Relaxed structures: F-43m CdTe(110) on P42/m PdS(101)

2 cells of CdTe(110) on 1 of PdS(101), with [001] along [010]; the film is strained by +0.1% and −1.2% in the plane and +0.8% along its normal. The learned potential PET-MAD placed the film on the substrate, for up to three pairs of terminations. DFT then relaxed up to 6 Å on each side of the interface, with the rest of the substrate held and the rest of the film rigid, and the same atoms of each slab alone.

The interface (20 Cd, 40 Pd, 40 S and 20 Te atoms), relaxed in r2SCAN+rVV10:
120
Lattice="6.4478 0 0 0 9.2379 0 0 0 57.6" pbc="T T F"
S 1.896 0.77 6.514
S 1.381 5.468 6.55
Pd 1.665 7.708 6.569
Pd 0.052 1.607 7.597
Pd 3.033 4.193 7.578
S 5.175 7.109 8.217
S 4.441 2.472 8.304
Pd 3.271 0.489 8.412
Pd 6.396 5.137 8.38
S 1.225 3.232 8.639
S 2.019 7.823 8.76
Pd 3.462 6.207 9.594
Pd 6.432 8.526 9.642
S 4.454 0.266 10.407
S 5.219 4.881 10.374
Pd 4.763 2.59 10.628
Pd 1.666 2.892 10.914
S 1.25 0.599 11.147
S 1.991 5.206 11.135
Pd 0 6.159 11.923
Pd 3.022 8.502 11.958
S 5.201 2.306 12.908
S 4.464 6.93 12.913
Pd 0 0.355 13.077
Pd 3.224 4.974 13.077
S 1.984 3.019 13.241
S 1.247 7.643 13.246
Pd 3.426 1.447 14.197
Pd 0 3.79 14.231
S 5.201 0.136 15.023
S 4.464 4.76 15.028
Pd 4.787 7.084 15.241
Pd 1.661 7.366 15.53
S 1.984 0.452 15.744
S 1.247 5.075 15.749
Pd 0 1.421 16.54
Pd 3.022 3.765 16.575
S 4.464 2.192 17.53
S 5.201 6.807 17.525
Pd 3.224 0.237 17.695
Pd 0 4.856 17.695
S 1.247 2.905 17.864
S 1.984 7.52 17.859
Pd 3.426 5.947 18.814
Pd 0 8.29 18.849
S 4.464 0.022 19.645
S 5.201 4.637 19.64
Pd 4.787 2.346 19.859
Pd 1.661 2.628 20.148
S 1.247 0.338 20.366
S 1.984 4.952 20.361
Pd 0 5.922 21.157
Pd 3.022 8.265 21.192
S 5.201 2.069 22.143
S 4.464 6.693 22.148
Pd 0 0.118 22.312
Pd 3.224 4.737 22.312
S 1.984 2.782 22.476
S 1.247 7.406 22.481
Pd 3.426 1.21 23.431
Pd 0 3.553 23.466
S 4.466 4.513 24.26
S 5.193 9.118 24.251
Pd 4.777 6.826 24.469
Pd 1.681 7.122 24.762
S 1.991 0.208 24.986
S 1.234 4.835 25.003
Pd 6.447 1.174 25.751
Pd 3.01 3.524 25.801
S 5.216 6.541 26.731
S 4.46 1.938 26.753
Pd 3.238 9.222 26.943
Pd 6.435 4.606 26.964
S 1.237 2.645 27.061
S 2.025 7.259 27.081
Pd 3.421 5.63 28.004
Pd 0.038 8.028 28.038
S 5.131 4.347 28.911
S 4.573 8.966 28.862
Pd 4.761 2.089 29.077
Cd 2.055 2.303 29.5
Te 1.695 4.988 30.03
Te 1.298 8.986 30.151
Cd 3.513 7.171 30.358
Te 4.646 2.27 31.923
Cd 0.023 4.355 32.287
Cd 6.258 0.083 32.479
Te 5.067 6.794 32.572
Cd 3.25 2.2 34.615
Te 1.626 4.51 34.614
Cd 3.25 6.819 34.615
Te 1.626 9.129 34.614
Te 4.85 2.2 36.941
Cd 0.026 4.51 36.942
Te 4.85 6.819 36.941
Cd 0.026 9.129 36.942
Cd 3.25 2.2 39.269
Te 1.626 4.51 39.267
Cd 3.25 6.819 39.269
Te 1.626 9.129 39.267
Te 4.85 2.2 41.594
Cd 0.026 4.51 41.595
Te 4.85 6.819 41.594
Cd 0.026 9.129 41.595
Cd 3.25 2.2 43.922
Te 1.626 4.51 43.921
Cd 3.25 6.819 43.922
Te 1.626 9.129 43.921
Te 4.85 2.2 46.248
Cd 0.026 4.51 46.249
Te 4.85 6.819 46.248
Cd 0.026 9.129 46.249
Te 1.688 4.526 48.522
Te 1.688 9.145 48.522
Cd 3.325 2.218 48.661
Cd 3.325 6.837 48.661
Cd 6.003 4.529 50.288
Cd 6.003 9.148 50.288
Te 4.702 2.219 51.102
Te 4.702 6.838 51.102

The strained slab of F-43m CdTe(110) alone (20 Cd and 20 Te atoms), relaxed in r2SCAN+rVV10:
40
Lattice="6.4478 0 0 0 9.2379 0 0 0 34.56" pbc="T T F"
Te 1.488 4.504 6.61
Te 1.488 9.123 6.61
Cd 2.793 2.196 7.417
Cd 2.793 6.814 7.416
Cd 0.113 4.499 9.051
Cd 0.113 9.118 9.051
Te 4.921 2.189 9.189
Te 4.921 6.808 9.189
Cd 3.261 2.176 11.464
Te 1.637 4.485 11.463
Cd 3.261 6.795 11.464
Te 1.637 9.104 11.463
Te 4.861 2.176 13.789
Cd 0.037 4.485 13.79
Te 4.861 6.795 13.789
Cd 0.037 9.104 13.79
Cd 3.261 2.176 16.117
Te 1.637 4.485 16.116
Cd 3.261 6.795 16.117
Te 1.637 9.104 16.116
Te 4.861 2.176 18.443
Cd 0.037 4.485 18.444
Te 4.861 6.795 18.443
Cd 0.037 9.104 18.444
Cd 3.261 2.176 20.771
Te 1.637 4.485 20.77
Cd 3.261 6.795 20.771
Te 1.637 9.104 20.77
Te 4.861 2.176 23.096
Cd 0.037 4.485 23.097
Te 4.861 6.795 23.096
Cd 0.037 9.104 23.097
Te 1.699 4.502 25.37
Te 1.699 9.121 25.37
Cd 3.336 2.194 25.51
Cd 3.336 6.813 25.51
Cd 6.014 4.505 27.137
Cd 6.014 9.124 27.137
Te 4.714 2.194 27.95
Te 4.714 6.813 27.95

The interface (20 Cd, 40 Pd, 40 S and 20 Te atoms), relaxed in r2SCAN+rVV10:
120
Lattice="6.4478 0 0 0 9.2379 0 0 0 60.48" pbc="T T F"
S 4.444 3.165 7.682
S 1.29 2.701 7.874
Pd 2.683 4.345 8.618
Pd 3.212 1.662 9.003
Pd 6.192 4.043 9
S 5.13 0.499 9.67
S 4.391 5.277 9.862
Pd 4.626 7.566 10.115
S 1.228 5.336 10.396
Pd 1.608 7.619 10.364
S 1.868 0.654 10.532
Pd 6.355 1.709 11.247
Pd 2.976 4.091 11.411
S 4.401 2.461 12.289
S 5.215 7.052 12.292
Pd 6.428 5.062 12.416
Pd 3.186 0.486 12.458
S 1.209 3.124 12.627
S 1.985 7.767 12.657
Pd 3.426 6.184 13.564
Pd 0 8.527 13.599
S 4.464 0.26 14.395
S 5.201 4.874 14.39
Pd 4.787 2.583 14.609
Pd 1.661 2.865 14.898
S 1.247 0.575 15.117
S 1.984 5.189 15.112
Pd 0 6.159 15.908
Pd 3.022 8.502 15.943
S 5.201 2.306 16.893
S 4.464 6.93 16.898
Pd 0 0.355 17.062
Pd 3.224 4.974 17.062
S 1.984 3.019 17.227
S 1.247 7.643 17.231
Pd 3.426 1.447 18.182
Pd 0 3.79 18.216
S 5.201 0.136 19.008
S 4.464 4.76 19.013
Pd 4.787 7.084 19.226
Pd 1.661 7.366 19.516
S 1.984 0.452 19.729
S 1.247 5.075 19.734
Pd 0 1.421 20.525
Pd 3.022 3.765 20.56
S 4.464 2.192 21.515
S 5.201 6.807 21.51
Pd 3.224 0.237 21.68
Pd 0 4.856 21.68
S 1.247 2.905 21.849
S 1.984 7.52 21.844
Pd 3.426 5.947 22.799
Pd 0 8.29 22.834
S 4.464 0.022 23.63
S 5.201 4.637 23.625
Pd 4.787 2.346 23.844
Pd 1.661 2.628 24.133
S 1.984 4.952 24.347
S 1.247 0.338 24.351
Pd 0 5.922 25.143
Pd 3.022 8.265 25.178
S 5.195 2.069 26.127
S 4.457 6.676 26.133
Pd 0.002 0.113 26.277
Pd 3.209 4.736 26.315
S 1.976 2.771 26.469
S 1.247 7.387 26.473
Pd 3.43 1.192 27.417
Pd 6.433 3.517 27.486
S 5.177 9.101 28.186
S 4.467 4.516 28.274
Pd 4.787 6.863 28.456
S 1.962 0.156 28.942
Pd 1.704 7.073 28.873
S 1.248 4.832 29.017
Pd 6.442 1.179 29.641
Pd 2.962 3.41 29.701
S 4.447 1.808 30.646
S 1.235 2.553 31.013
Pd 6.405 4.488 30.952
Te 5.344 6.946 31.164
Cd 2.966 8.881 31.187
Cd 2.594 5.877 31.298
Te 4.811 3.213 32.603
Te 2.079 0.037 33.87
Cd 0.13 7.195 33.855
Cd 0.703 2.445 33.966
Te 1.919 5.025 34.008
Cd 3.608 0.308 36.291
Te 5.233 2.617 36.29
Cd 3.608 4.927 36.291
Te 5.233 7.236 36.29
Te 2.009 0.307 38.617
Cd 0.384 2.617 38.618
Te 2.009 4.926 38.617
Cd 0.384 7.236 38.618
Cd 3.608 0.308 40.945
Te 5.233 2.617 40.944
Cd 3.608 4.927 40.945
Te 5.233 7.236 40.944
Te 2.009 0.307 43.27
Cd 0.384 2.617 43.272
Te 2.009 4.926 43.27
Cd 0.384 7.236 43.272
Cd 3.608 0.308 45.598
Te 5.233 2.617 45.597
Cd 3.608 4.927 45.598
Te 5.233 7.236 45.597
Te 2.009 0.307 47.924
Cd 0.384 2.617 47.925
Te 2.009 4.926 47.924
Cd 0.384 7.236 47.925
Te 5.171 2.634 50.198
Te 5.171 7.253 50.198
Cd 3.534 0.326 50.337
Cd 3.534 4.945 50.337
Cd 0.855 2.637 51.964
Cd 0.855 7.255 51.964
Te 2.156 0.326 52.778
Te 2.156 4.945 52.778
